Relaxed surfaces of In3AsTe3 (I-43m)

Miller indices refer to the conventional cell with roughly a = 12.3 Å. A slab's termination, or an adsorbate's site, needn't be the most stable one. Unless it was free, the lattice is the bulk crystal's, which may come from another functional.

A (431) slab (20 As, 60 In and 60 Te atoms), relaxed in r2SCAN+rVV10 with the first 70 atoms held:
140
Lattice="10.6893 0 0 3.5631 36.3366 0 0 0 28.8466" pbc="T T F"
In 5.559 32.283 11.462
Te 8.134 4.988 11.693
In 5.345 5.241 11.68
In 8.908 14.325 11.68
Te 4.493 23.14 11.746
In 12.257 23.115 11.753
Te 11.698 14.463 11.893
As 8.118 32.691 11.885
As 4.555 11.958 12.011
In 8.694 30.132 11.994
Te 11.619 30.124 12.019
Te 0.617 2.811 12.232
As 7.715 20.963 12.285
In 1.996 11.795 12.576
In 9.122 18.812 12.817
In 1.782 0.349 12.89
In 12.471 27.602 12.89
Te 4.571 0.119 12.997
As 11.681 18.241 12.959
Te 4.571 27.809 13.036
In 5.13 9.644 13.108
Te 8.056 9.625 13.09
Te 8.134 25.179 13.243
Te 1.008 7.103 13.269
In 8.908 6.988 13.495
Te 4.18 16.018 13.509
In 5.345 25.156 13.495
Te 11.306 34.279 13.535
In 9.122 22.5 13.882
In 1.782 4.542 14.101
Te 4.571 31.541 14.114
In 12.471 31.795 14.101
In 5.13 13.332 14.173
Te 8.056 13.358 14.167
Te 4.571 4.68 14.313
As 11.681 22.908 14.306
As 8.118 2.175 14.432
Te 4.493 20.341 14.44
In 12.257 20.349 14.415
As 11.278 11.18 14.706
Te 7.743 29.364 14.652
In 5.559 2.012 14.997
In 1.996 9.029 15.238
In 5.345 17.819 15.311
In 8.908 26.903 15.311
As 4.555 8.458 15.379
Te 11.698 26.673 15.417
Te 8.134 18.026 15.457
Te 4.493 36.179 15.51
In 12.257 36.197 15.529
Te 11.698 15.396 15.663
Te 8.134 33.657 15.69
Te 7.743 6.235 15.929
In 8.908 15.373 15.916
In 5.345 33.541 15.916
Te 4.18 24.496 15.956
In 1.996 12.717 16.303
Te 8.134 21.758 16.534
In 5.345 22.012 16.521
In 8.908 31.096 16.521
In 8.694 3.549 16.594
Te 0.93 3.575 16.588
As 4.555 13.125 16.726
Te 11.698 31.234 16.734
In 5.13 10.566 16.835
Te 8.056 10.558 16.86
As 4.555 28.729 16.853
As 4.152 1.398 17.126
Te 11.306 19.581 17.073
In 12.685 28.566 17.417
As 8.321 31.567 7.233
Te 4.166 22.415 7.465
Te 11.573 28.921 7.472
Te 8.236 19.798 8.065
In 6.121 31.225 8.328
In 5.673 20.398 8.409
Te 4.634 26.651 8.407
Te 7.889 35.625 8.5
In 9.087 29.441 8.565
In 12.66 27.031 9.025
In 5.532 24.045 9.245
Te 8.239 24.285 9.3
Te 11.701 32.879 9.261
In 8.94 33.233 9.406
Te 3.93 18.475 9.638
As 11.618 21.782 9.579
Te 7.82 12.635 9.761
As 4.166 30.682 9.828
Te 3.848 3.435 10.135
In 8.984 21.673 10.081
In 5.32 1.052 10.388
Te 1.24 10.029 10.428
In 5.625 28.5 10.402
As 8.207 27.98 10.538
Te 8.085 1.285 10.618
Te 8.202 16.922 10.767
Te 4.516 34.921 10.85
In 9.36 10.685 10.853
In 12.246 19.687 10.899
In 12.343 34.979 10.906
Te 4.436 7.819 11.062
Te 11.266 25.809 11.075
In 5.561 17.134 11.407
In 9.31 8.117 17.135
In 2.153 17.22 17.339
In 9.197 35.68 17.569
In 5.357 26.371 17.74
As 11.713 34.98 17.858
Te 1.184 8.239 18.004
Te 4.763 17.182 17.961
Te 8.134 26.318 17.962
In 9.452 12.533 18.333
In 12.762 21.615 18.271
In 1.964 5.519 18.35
Te 4.688 5.705 18.438
Te 11.181 23.838 18.395
Te 4.236 32.883 18.449
Te 7.964 14.791 18.458
In 5.447 3.041 18.743
In 8.654 0.918 18.939
In 5.308 30.233 18.872
Te 1.309 12.237 19.042
In 8.02 23.392 19.108
Te 8.188 30.006 19.064
As 8.066 3.372 19.177
Te 4.604 21.557 19.18
In 12.815 25.711 19.592
As 11.351 27.89 19.623
In 5.679 34.966 19.605
As 4.631 25.116 20.111
In 9.265 32.36 20.103
Te 8.308 34.967 20.449
Te 0.372 0.457 20.633
In 2.072 2.764 20.83
Te 0.639 5 20.784
In 12.738 29.764 20.763
In 4.724 27.51 20.922
Te 4.588 2.048 21.347
Te 11.698 32.226 21.346
As 4.594 29.96 21.477

A (431) slab (20 As, 60 In and 60 Te atoms), relaxed in r2SCAN+rVV10 with the first 70 atoms held:
140
Lattice="10.6893 0 0 3.5631 36.3366 0 0 0 28.8466" pbc="T T F"
In 5.559 32.283 11.462
Te 8.134 4.988 11.693
In 5.345 5.241 11.68
In 8.908 14.325 11.68
Te 4.493 23.14 11.746
In 12.257 23.115 11.753
Te 11.698 14.463 11.893
As 8.118 32.691 11.885
As 4.555 11.958 12.011
In 8.694 30.132 11.994
Te 11.619 30.124 12.019
Te 0.617 2.811 12.232
As 7.715 20.963 12.285
In 1.996 11.795 12.576
In 9.122 18.812 12.817
In 1.782 0.349 12.89
In 12.471 27.602 12.89
Te 4.571 0.119 12.997
As 11.681 18.241 12.959
Te 4.571 27.809 13.036
In 5.13 9.644 13.108
Te 8.056 9.625 13.09
Te 8.134 25.179 13.243
Te 1.008 7.103 13.269
In 8.908 6.988 13.495
Te 4.18 16.018 13.509
In 5.345 25.156 13.495
Te 11.306 34.279 13.535
In 9.122 22.5 13.882
In 1.782 4.542 14.101
Te 4.571 31.541 14.114
In 12.471 31.795 14.101
In 5.13 13.332 14.173
Te 8.056 13.358 14.167
Te 4.571 4.68 14.313
As 11.681 22.908 14.306
As 8.118 2.175 14.432
Te 4.493 20.341 14.44
In 12.257 20.349 14.415
As 11.278 11.18 14.706
Te 7.743 29.364 14.652
In 5.559 2.012 14.997
In 1.996 9.029 15.238
In 5.345 17.819 15.311
In 8.908 26.903 15.311
As 4.555 8.458 15.379
Te 11.698 26.673 15.417
Te 8.134 18.026 15.457
Te 4.493 36.179 15.51
In 12.257 36.197 15.529
Te 11.698 15.396 15.663
Te 8.134 33.657 15.69
Te 7.743 6.235 15.929
In 8.908 15.373 15.916
In 5.345 33.541 15.916
Te 4.18 24.496 15.956
In 1.996 12.717 16.303
Te 8.134 21.758 16.534
In 5.345 22.012 16.521
In 8.908 31.096 16.521
In 8.694 3.549 16.594
Te 0.93 3.575 16.588
As 4.555 13.125 16.726
Te 11.698 31.234 16.734
In 5.13 10.566 16.835
Te 8.056 10.558 16.86
As 4.555 28.729 16.853
As 4.152 1.398 17.126
Te 11.306 19.581 17.073
In 12.685 28.566 17.417
As 8.32 31.572 7.233
Te 4.165 22.413 7.462
Te 11.573 28.925 7.469
Te 8.235 19.787 8.069
In 6.118 31.218 8.323
In 5.673 20.397 8.402
Te 4.63 26.651 8.407
Te 7.842 35.627 8.536
In 9.086 29.441 8.561
In 12.655 27.03 9.022
In 5.528 24.045 9.245
Te 11.698 32.926 9.228
Te 8.237 24.277 9.279
In 8.932 33.227 9.409
Te 3.93 18.478 9.638
As 11.617 21.781 9.578
Te 7.805 12.639 9.766
As 4.162 30.689 9.821
Te 3.909 3.48 10.048
In 8.983 21.672 10.082
In 5.311 1.084 10.388
Te 1.229 10.03 10.434
In 5.614 28.502 10.406
As 8.2 27.986 10.532
Te 8.081 1.288 10.552
Te 8.202 16.919 10.765
In 9.351 10.688 10.852
In 12.242 19.689 10.9
Te 4.509 34.924 10.865
In 12.333 34.983 10.931
Te 4.402 7.811 11.089
Te 11.262 25.811 11.072
In 5.56 17.14 11.408
In 9.299 8.117 17.143
In 2.164 17.244 17.31
In 9.265 35.645 17.628
In 5.356 26.386 17.753
As 11.785 35.007 17.837
Te 1.174 8.276 17.99
Te 4.763 17.144 17.952
Te 8.136 26.322 17.956
Te 4.626 5.722 18.333
In 9.454 12.534 18.335
In 12.761 21.635 18.281
In 1.902 5.552 18.363
Te 11.185 23.857 18.421
Te 7.959 14.786 18.456
Te 4.436 33.142 18.491
In 5.978 35.888 18.534
In 5.353 3.081 18.839
In 5.252 30.424 18.781
In 8.72 0.935 18.98
Te 1.312 12.251 19.045
In 8.018 23.409 19.112
Te 8.132 30.095 19.065
As 7.987 3.369 19.152
Te 4.606 21.541 19.173
In 12.798 25.77 19.61
As 11.31 27.931 19.605
As 4.62 25.226 20.147
In 9.154 32.497 20.059
Te 8.219 35.077 20.329
Te 0.462 0.427 20.434
In 12.665 29.868 20.707
In 1.85 2.842 20.843
Te 0.508 5.145 20.756
In 4.681 27.655 20.854
Te 11.612 32.325 21.258
Te 4.406 2.189 21.373
As 4.522 30.097 21.393

A (332) slab (16 As, 48 In and 48 Te atoms), relaxed in r2SCAN+rVV10 with the first 44 atoms held:
112
Lattice="17.4555 0 0 0 20.4684 0 0 0 25.1637" pbc="T T F"
As 2.429 5.275 10.831
Te 6.354 5.301 10.844
Te 11.101 5.301 10.844
As 15.027 5.275 10.831
In 2.182 10.234 10.757
In 15.274 10.234 10.757
In 6.808 10.122 10.994
In 10.647 10.122 10.994
Te 4.316 1.375 11.14
Te 13.14 1.375 11.14
In 0 6.177 11.257
Te 8.728 1.13 11.501
As 0 1.133 11.564
In 8.728 6.848 11.573
In 1.92 2.903 11.835
In 15.536 2.903 11.835
In 6.546 2.791 12.073
In 10.91 2.791 12.073
Te 6.786 18.286 12.087
Te 10.67 18.286 12.087
Te 1.942 18.245 12.174
Te 15.513 18.245 12.174
As 0 14.368 12.433
Te 8.728 14.319 12.471
In 4.364 19.538 12.731
In 13.092 19.538 12.731
Te 4.316 14.196 12.89
Te 13.14 14.196 12.89
In 6.546 15.817 13.389
In 10.91 15.817 13.389
Te 2.374 10.883 13.475
As 6.299 10.857 13.463
As 11.156 10.857 13.463
Te 15.082 10.883 13.475
In 1.92 15.705 13.626
In 15.536 15.705 13.626
Te 4.412 6.958 13.772
Te 13.044 6.958 13.772
In 8.728 11.759 13.888
Te 0 6.712 14.133
As 8.728 6.715 14.195
In 0 12.431 14.205
In 6.808 8.485 14.467
In 10.647 8.485 14.467
Te 4.213 3.57 6.918
Te 13.242 3.57 6.918
As 0 3.092 7.232
Te 8.728 2.877 7.299
As 7.435 18.971 7.585
As 10.02 18.971 7.585
Te 2.432 20.18 8.217
Te 15.024 20.18 8.217
In 6.376 3.983 8.412
In 11.079 3.983 8.412
In 1.968 4.132 8.546
In 15.487 4.132 8.546
Te 4.38 16.119 8.557
Te 13.075 16.119 8.557
In 8.728 0.398 8.803
In 0 0.948 8.899
Te 0 15.95 9.023
Te 6.64 12.423 9.316
Te 10.815 12.423 9.316
Te 1.914 12.573 9.334
Te 15.541 12.573 9.334
In 6.874 17.176 9.43
In 10.582 17.176 9.43
In 2.101 17.706 9.354
In 15.354 17.706 9.354
As 8.728 8.765 9.843
As 8.728 15.151 9.846
Te 0 8.679 9.864
In 4.31 13.729 10.056
In 13.145 13.729 10.056
Te 4.436 8.625 10.41
Te 13.02 8.625 10.41
In 2.116 8.406 14.704
In 15.339 8.406 14.704
Te 1.944 3.069 14.765
Te 15.511 3.069 14.765
Te 6.811 3.359 14.906
Te 10.645 3.359 14.906
In 4.208 4.499 14.97
In 13.248 4.499 14.97
Te 0 20.005 15.34
In 6.734 0.588 15.43
In 10.722 0.588 15.43
As 8.728 19.526 15.354
Te 4.374 19.674 15.542
Te 13.081 19.674 15.542
Te 6.392 16.256 16.149
Te 11.063 16.256 16.149
In 0 17.366 16.134
As 2.428 16.404 16.172
As 15.027 16.404 16.172
In 6.608 13.558 16.583
In 10.848 13.558 16.583
In 1.846 13.981 16.782
In 15.61 13.981 16.782
As 0 12.172 16.905
In 2.185 0.895 16.952
In 15.271 0.895 16.952
Te 8.728 11.748 16.951
Te 6.753 8.823 17.33
Te 10.703 8.823 17.33
In 4.341 9.973 17.309
In 13.115 9.973 17.309
Te 1.974 8.729 17.454
Te 15.482 8.729 17.454
In 8.728 17.778 17.667
Te 4.26 12.724 17.869
Te 13.195 12.724 17.869

A (332) slab (16 As, 48 In and 48 Te atoms), relaxed in r2SCAN+rVV10 with the first 44 atoms held:
112
Lattice="17.4555 0 0 0 20.4684 0 0 0 25.1637" pbc="T T F"
As 2.429 5.275 10.831
Te 6.354 5.301 10.844
Te 11.101 5.301 10.844
As 15.027 5.275 10.831
In 2.182 10.234 10.757
In 15.274 10.234 10.757
In 6.808 10.122 10.994
In 10.647 10.122 10.994
Te 4.316 1.375 11.14
Te 13.14 1.375 11.14
In 0 6.177 11.257
Te 8.728 1.13 11.501
As 0 1.133 11.564
In 8.728 6.848 11.573
In 1.92 2.903 11.835
In 15.536 2.903 11.835
In 6.546 2.791 12.073
In 10.91 2.791 12.073
Te 6.786 18.286 12.087
Te 10.67 18.286 12.087
Te 1.942 18.245 12.174
Te 15.513 18.245 12.174
As 0 14.368 12.433
Te 8.728 14.319 12.471
In 4.364 19.538 12.731
In 13.092 19.538 12.731
Te 4.316 14.196 12.89
Te 13.14 14.196 12.89
In 6.546 15.817 13.389
In 10.91 15.817 13.389
Te 2.374 10.883 13.475
As 6.299 10.857 13.463
As 11.156 10.857 13.463
Te 15.082 10.883 13.475
In 1.92 15.705 13.626
In 15.536 15.705 13.626
Te 4.412 6.958 13.772
Te 13.044 6.958 13.772
In 8.728 11.759 13.888
Te 0 6.712 14.133
As 8.728 6.715 14.195
In 0 12.431 14.205
In 6.808 8.485 14.467
In 10.647 8.485 14.467
Te 4.197 3.396 6.986
Te 13.258 3.396 6.986
As 0 3.089 7.225
Te 8.728 2.93 7.28
As 7.454 18.98 7.617
As 10.002 18.98 7.617
Te 2.425 20.165 8.203
Te 15.03 20.165 8.203
In 6.358 3.973 8.422
In 11.098 3.973 8.422
In 1.958 4.113 8.559
In 15.498 4.113 8.559
Te 4.371 16.112 8.57
Te 13.085 16.112 8.57
In 8.728 0.463 8.784
Te 0 15.977 8.848
In 0 0.934 8.901
Te 6.682 12.438 9.331
Te 10.773 12.438 9.331
Te 1.878 12.61 9.402
Te 15.578 12.61 9.402
In 6.866 17.151 9.436
In 10.589 17.151 9.436
In 2.098 17.696 9.364
In 15.358 17.696 9.364
As 8.728 8.761 9.846
As 8.728 15.143 9.845
Te 0 8.678 9.871
In 4.324 13.691 10.045
In 13.131 13.691 10.045
Te 4.439 8.658 10.32
Te 13.017 8.658 10.32
In 2.113 8.407 14.705
In 15.342 8.407 14.705
Te 1.91 3.112 14.767
Te 15.546 3.112 14.767
Te 6.827 3.364 14.904
Te 10.629 3.364 14.904
In 4.214 4.476 14.917
In 13.241 4.476 14.917
In 6.73 0.587 15.43
In 10.725 0.587 15.43
As 8.728 19.527 15.358
Te 0 20.008 15.382
Te 4.349 19.713 15.542
Te 13.107 19.713 15.542
Te 6.388 16.286 16.146
Te 11.068 16.286 16.146
In 0 17.364 16.15
As 2.435 16.414 16.172
As 15.021 16.414 16.172
In 6.597 13.593 16.59
In 10.858 13.593 16.59
In 1.85 13.993 16.777
In 15.606 13.993 16.777
Te 8.728 11.803 16.947
As 0 12.187 16.903
In 2.169 0.94 16.984
In 15.287 0.94 16.984
Te 6.783 8.822 17.333
Te 10.673 8.822 17.333
In 4.351 9.942 17.303
In 13.104 9.942 17.303
Te 1.949 8.753 17.454
Te 15.507 8.753 17.454
In 8.728 17.791 17.683
Te 4.257 12.708 17.837
Te 13.199 12.708 17.837

A (100) slab (8 As, 24 In and 24 Te atoms), relaxed in r2SCAN+rVV10 with the first 20 atoms held:
56
Lattice="12.3429 0 0 0 12.3429 0 0 0 26.312" pbc="T T F"
Te 4.425 1.678 11.934
Te 1.678 4.425 11.934
Te 10.665 7.918 11.934
Te 7.918 10.665 11.934
As 10.626 1.717 11.973
Te 7.85 4.493 12.002
Te 4.493 7.85 12.002
As 1.717 10.626 11.973
In 0 0 12.97
In 6.171 0 13.341
In 0 6.171 13.341
In 6.171 6.171 13.712
Te 1.678 1.678 14.681
Te 7.85 1.746 14.749
As 4.454 4.454 14.71
Te 10.597 4.493 14.749
Te 1.746 7.85 14.749
As 7.889 7.889 14.71
Te 4.493 10.597 14.749
Te 10.665 10.665 14.681
In 6.171 0 6.595
In 0 6.171 6.595
In 0 0 8.383
Te 4.542 4.542 8.45
Te 7.801 7.801 8.45
Te 7.852 1.614 8.554
As 1.766 1.766 8.619
Te 10.729 4.491 8.554
Te 1.614 7.852 8.554
As 10.577 10.577 8.619
Te 4.491 10.729 8.554
In 6.15 3.125 10.165
In 3.125 6.15 10.165
In 9.218 6.193 10.165
In 6.193 9.218 10.165
In 9.466 0.067 10.273
In 12.276 2.877 10.273
In 0.067 9.466 10.273
In 2.877 12.276 10.273
In 6.144 3.398 16.37
In 3.398 6.144 16.37
In 8.944 6.199 16.37
In 6.199 8.944 16.37
In 9.425 0.06 16.461
In 12.283 2.918 16.461
In 0.06 9.425 16.461
In 2.918 12.283 16.461
Te 4.077 2.1 18.146
Te 2.1 4.077 18.146
As 7.941 4.402 18.127
As 4.402 7.941 18.127
Te 10.243 8.266 18.146
Te 8.266 10.243 18.146
Te 10.714 1.629 18.31
Te 1.629 10.714 18.31
In 6.171 6.171 18.389

A (411) slab (16 As, 48 In and 48 Te atoms), relaxed in r2SCAN+rVV10 with the first 50 atoms held:
112
Lattice="17.4555 0 0 -8.7278 18.5144 0 0 0 28.1868" pbc="T T F"
Te 4.412 6.505 11.704
Te 13.044 6.505 11.704
Te 0 6.934 11.783
As 8.728 6.977 11.829
In 2.182 2.057 11.911
In 15.274 2.057 11.911
In 6.808 2.304 11.999
In 10.647 2.304 11.999
In 8.728 13.495 12.289
Te -6.786 17.91 12.75
Te 6.786 17.91 12.75
Te -1.942 18 12.783
Te 1.942 18 12.783
In 0 13.248 12.989
As 0 10.626 13.119
Te 8.728 10.687 13.11
In 6.808 5.924 13.279
In 10.647 5.924 13.279
Te -4.316 11.071 13.318
Te 4.316 11.071 13.318
In -2.182 6.171 13.366
In 2.182 6.171 13.366
In -4.364 17.486 14.093
In 4.364 17.486 14.093
Te 2.374 3.532 14.285
As 6.299 3.542 14.258
As 11.156 3.542 14.258
Te 15.082 3.532 14.285
Te -4.316 14.734 14.613
Te 4.316 14.734 14.613
As 0 15.205 14.738
Te 8.728 15.163 14.693
In 6.546 10.286 14.821
In 10.91 10.286 14.821
In -1.92 10.533 14.908
In 1.92 10.533 14.908
In 8.728 3.209 15.198
Te 6.786 7.624 15.66
Te 10.67 7.624 15.66
Te -1.942 7.715 15.692
Te 1.942 7.715 15.692
In 0 2.962 15.898
As 0 0.34 16.029
Te 8.728 0.401 16.02
Te 4.316 0.785 16.228
Te 13.14 0.785 16.228
In -1.92 14.153 16.188
In 1.92 14.153 16.188
In -6.546 14.4 16.275
In 6.546 14.4 16.275
Te 0 13.211 7.431
As 8.728 12.397 7.52
Te -4.421 13.252 7.627
Te 4.421 13.252 7.627
In 8.728 14.829 7.918
Te -4.327 16.03 8.641
Te 4.327 16.03 8.641
Te 0 17.345 8.9
In -2.061 12.274 8.982
In 2.061 12.274 8.982
As 8.728 17.134 8.984
In 6.65 12.335 9.277
In 10.806 12.335 9.277
Te -1.978 9.589 9.603
Te 1.978 9.589 9.603
Te 6.588 9.583 9.591
Te 10.868 9.583 9.591
In 4.537 0.11 10.064
In 12.919 0.11 10.064
As 8.728 2.316 10.134
Te 0 2.428 10.236
Te 4.435 2.913 10.393
Te 13.02 2.913 10.393
In -1.963 16.18 10.428
In 1.963 16.18 10.428
In -6.75 16.038 10.455
In 6.75 16.038 10.455
In 8.728 4.804 10.612
In -4.295 9.303 11.105
In 4.295 9.303 11.105
As -6.286 13.726 11.495
Te -2.365 13.684 11.466
Te 2.365 13.684 11.466
As 6.286 13.726 11.495
In 4.393 8.398 17.204
In 13.063 8.398 17.204
Te 6.47 11.737 17.177
Te 10.986 11.737 17.177
As -2.506 11.761 17.24
As 2.506 11.761 17.24
In 0 11.65 17.499
As 0 4.883 17.733
Te 8.728 4.861 17.658
In -6.729 18.364 17.687
In -2.163 18.42 17.74
In 2.163 18.42 17.74
In 6.729 18.364 17.687
Te 4.29 5.163 18.008
Te 13.166 5.163 18.008
In 6.422 3.587 18.638
In 11.033 3.587 18.638
Te -6.165 15.842 18.622
Te -1.437 15.782 18.649
Te 1.437 15.782 18.649
Te 6.165 15.842 18.622
In 2.083 3.615 18.694
In 15.373 3.615 18.694
As 2.507 1.363 19.959
As 14.948 1.363 19.959
In 0 1.291 20.095
Te 6.394 1.332 20.109
Te 11.062 1.332 20.109

A (411) slab (16 As, 48 In and 48 Te atoms), relaxed in r2SCAN+rVV10 with the first 50 atoms held:
112
Lattice="17.4555 0 0 -8.7278 18.5144 0 0 0 28.1868" pbc="T T F"
Te 4.412 6.505 11.704
Te 13.044 6.505 11.704
Te 0 6.934 11.783
As 8.728 6.977 11.829
In 2.182 2.057 11.911
In 15.274 2.057 11.911
In 6.808 2.304 11.999
In 10.647 2.304 11.999
In 8.728 13.495 12.289
Te -6.786 17.91 12.75
Te 6.786 17.91 12.75
Te -1.942 18 12.783
Te 1.942 18 12.783
In 0 13.248 12.989
As 0 10.626 13.119
Te 8.728 10.687 13.11
In 6.808 5.924 13.279
In 10.647 5.924 13.279
Te -4.316 11.071 13.318
Te 4.316 11.071 13.318
In -2.182 6.171 13.366
In 2.182 6.171 13.366
In -4.364 17.486 14.093
In 4.364 17.486 14.093
Te 2.374 3.532 14.285
As 6.299 3.542 14.258
As 11.156 3.542 14.258
Te 15.082 3.532 14.285
Te -4.316 14.734 14.613
Te 4.316 14.734 14.613
As 0 15.205 14.738
Te 8.728 15.163 14.693
In 6.546 10.286 14.821
In 10.91 10.286 14.821
In -1.92 10.533 14.908
In 1.92 10.533 14.908
In 8.728 3.209 15.198
Te 6.786 7.624 15.66
Te 10.67 7.624 15.66
Te -1.942 7.715 15.692
Te 1.942 7.715 15.692
In 0 2.962 15.898
As 0 0.34 16.029
Te 8.728 0.401 16.02
Te 4.316 0.785 16.228
Te 13.14 0.785 16.228
In -1.92 14.153 16.188
In 1.92 14.153 16.188
In -6.546 14.4 16.275
In 6.546 14.4 16.275
Te 0 13.205 7.436
As 8.728 12.404 7.514
Te -4.425 13.24 7.627
Te 4.425 13.24 7.627
In 8.728 14.832 7.914
Te -4.328 16.036 8.656
Te 4.328 16.036 8.656
Te 0 17.308 8.886
In -2.07 12.261 8.979
In 2.07 12.261 8.979
As 8.728 17.127 8.992
In 6.65 12.329 9.276
In 10.805 12.329 9.276
Te -1.96 9.586 9.627
Te 1.96 9.586 9.627
Te 6.631 9.581 9.625
Te 10.825 9.581 9.625
In 4.536 0.087 10.103
In 12.92 0.087 10.103
As 8.728 2.316 10.13
Te 0 2.502 10.252
Te 4.438 2.894 10.387
Te 13.018 2.894 10.387
In -1.959 16.164 10.434
In 1.959 16.164 10.434
In -6.752 16.023 10.458
In 6.752 16.023 10.458
In 8.728 4.799 10.619
In -4.305 9.313 11.084
In 4.305 9.313 11.084
As -6.281 13.715 11.502
Te -2.374 13.672 11.47
Te 2.374 13.672 11.47
As 6.281 13.715 11.502
Te 6.444 11.741 17.174
Te 11.012 11.741 17.174
As -2.517 11.761 17.237
As 2.517 11.761 17.237
In 4.387 8.355 17.25
In 13.068 8.355 17.25
In 0 11.648 17.501
Te 8.728 4.858 17.672
In -6.729 18.359 17.691
In -2.165 18.416 17.739
In 2.165 18.416 17.739
In 6.729 18.359 17.691
As 0 4.871 17.754
Te 4.285 5.063 17.828
Te 13.171 5.063 17.828
In 6.42 3.565 18.614
In 11.035 3.565 18.614
Te -6.144 15.843 18.618
Te 6.144 15.843 18.618
In 2.083 3.59 18.69
In 15.372 3.59 18.69
Te -1.428 15.781 18.656
Te 1.428 15.781 18.656
As 2.515 1.352 19.97
As 14.941 1.352 19.97
In 0 1.282 20.111
Te 6.402 1.328 20.115
Te 11.054 1.328 20.115

A (431) slab (20 As, 60 In and 60 Te atoms), relaxed in r2SCAN+rVV10 with the first 84 atoms held:
140
Lattice="10.6893 0 0 3.5631 36.3366 0 0 0 29.8493" pbc="T T F"
In 5.559 32.283 11.462
Te 8.134 4.988 11.693
In 5.345 5.241 11.68
In 8.908 14.325 11.68
Te 4.493 23.14 11.746
In 12.257 23.115 11.753
Te 11.698 14.463 11.893
As 8.118 32.691 11.885
As 4.555 11.958 12.011
In 8.694 30.132 11.994
Te 11.619 30.124 12.019
Te 0.617 2.811 12.232
As 7.715 20.963 12.285
In 1.996 11.795 12.576
In 9.122 18.812 12.817
In 1.782 0.349 12.89
In 12.471 27.602 12.89
Te 4.571 0.119 12.997
As 11.681 18.241 12.959
Te 4.571 27.809 13.036
In 5.13 9.644 13.108
Te 8.056 9.625 13.09
Te 8.134 25.179 13.243
Te 1.008 7.103 13.269
In 8.908 6.988 13.495
Te 4.18 16.018 13.509
In 5.345 25.156 13.495
Te 11.306 34.279 13.535
In 9.122 22.5 13.882
In 1.782 4.542 14.101
Te 4.571 31.541 14.114
In 12.471 31.795 14.101
In 5.13 13.332 14.173
Te 8.056 13.358 14.167
Te 4.571 4.68 14.313
As 11.681 22.908 14.306
As 8.118 2.175 14.432
Te 4.493 20.341 14.44
In 12.257 20.349 14.415
As 11.278 11.18 14.706
Te 7.743 29.364 14.652
In 5.559 2.012 14.997
In 1.996 9.029 15.238
In 5.345 17.819 15.311
In 8.908 26.903 15.311
As 4.555 8.458 15.379
Te 11.698 26.673 15.417
Te 8.134 18.026 15.457
Te 4.493 36.179 15.51
In 12.257 36.197 15.529
Te 11.698 15.396 15.663
Te 8.134 33.657 15.69
Te 7.743 6.235 15.929
In 8.908 15.373 15.916
In 5.345 33.541 15.916
Te 4.18 24.496 15.956
In 1.996 12.717 16.303
Te 8.134 21.758 16.534
In 5.345 22.012 16.521
In 8.908 31.096 16.521
In 8.694 3.549 16.594
Te 0.93 3.575 16.588
As 4.555 13.125 16.726
Te 11.698 31.234 16.734
In 5.13 10.566 16.835
Te 8.056 10.558 16.86
As 4.555 28.729 16.853
As 4.152 1.398 17.126
Te 11.306 19.581 17.073
In 12.685 28.566 17.417
In 8.908 8.036 17.731
In 1.782 17.12 17.731
In 9.122 35.582 17.659
Te 4.571 16.89 17.838
As 11.681 35.012 17.8
Te 1.008 8.243 17.878
In 5.13 26.414 17.95
Te 8.056 26.396 17.931
Te 4.571 5.613 18.084
Te 11.698 23.874 18.111
In 1.782 5.59 18.337
In 8.908 23.759 18.337
Te 4.18 32.789 18.35
Te 7.743 14.713 18.377
As 8.332 31.628 7.218
Te 11.574 28.927 7.442
In 6.125 31.312 8.311
Te 4.613 26.644 8.39
In 9.076 29.507 8.538
Te 7.917 35.658 8.481
Te 8.159 23.857 8.689
In 12.609 27.055 9.035
Te 11.7 32.829 9.283
In 8.957 33.299 9.422
As 11.659 21.718 9.593
In 5.733 24.435 9.654
As 4.152 30.711 9.782
Te 4.317 19.212 9.869
Te 3.915 3.477 10.061
In 9.158 21.818 10.334
In 5.337 1.078 10.403
In 5.641 28.605 10.418
As 8.201 27.999 10.482
Te 8.113 1.25 10.607
Te 8.092 16.933 10.76
Te 4.529 34.901 10.827
Te 5.16 7.921 10.871
In 12.467 19.606 10.91
In 12.365 34.949 10.926
Te 11.256 25.783 11.071
In 5.416 17.306 11.429
In 2.269 21.407 18.296
In 9.312 12.479 18.384
In 5.556 2.919 18.785
In 5.423 30.286 18.842
Te 1.215 12.363 19.01
Te 8.262 30.317 19.111
Te 0.896 0.59 19.239
As 8.127 3.316 19.165
Te 4.79 21.354 19.178
In 8.645 0.761 19.387
In 9.99 32.884 19.397
In 5.628 7.741 19.549
Te 4.37 10.107 19.55
In 12.897 25.837 19.715
As 11.424 27.978 19.7
In 5.625 34.546 20.129
Te 8.188 7.289 20.309
As 4.669 25.145 20.285
Te 8.371 35.032 20.429
In 2.111 2.652 20.678
Te 0.756 4.961 20.854
In 12.973 29.742 20.881
In 4.906 27.57 21.065
Te 4.646 2.104 21.421
As 4.805 30.061 21.537
Te 11.368 31.808 21.78
In 13.036 34.102 22.031
Te 8.062 0.022 22.085
Te 4.899 33.42 22.584
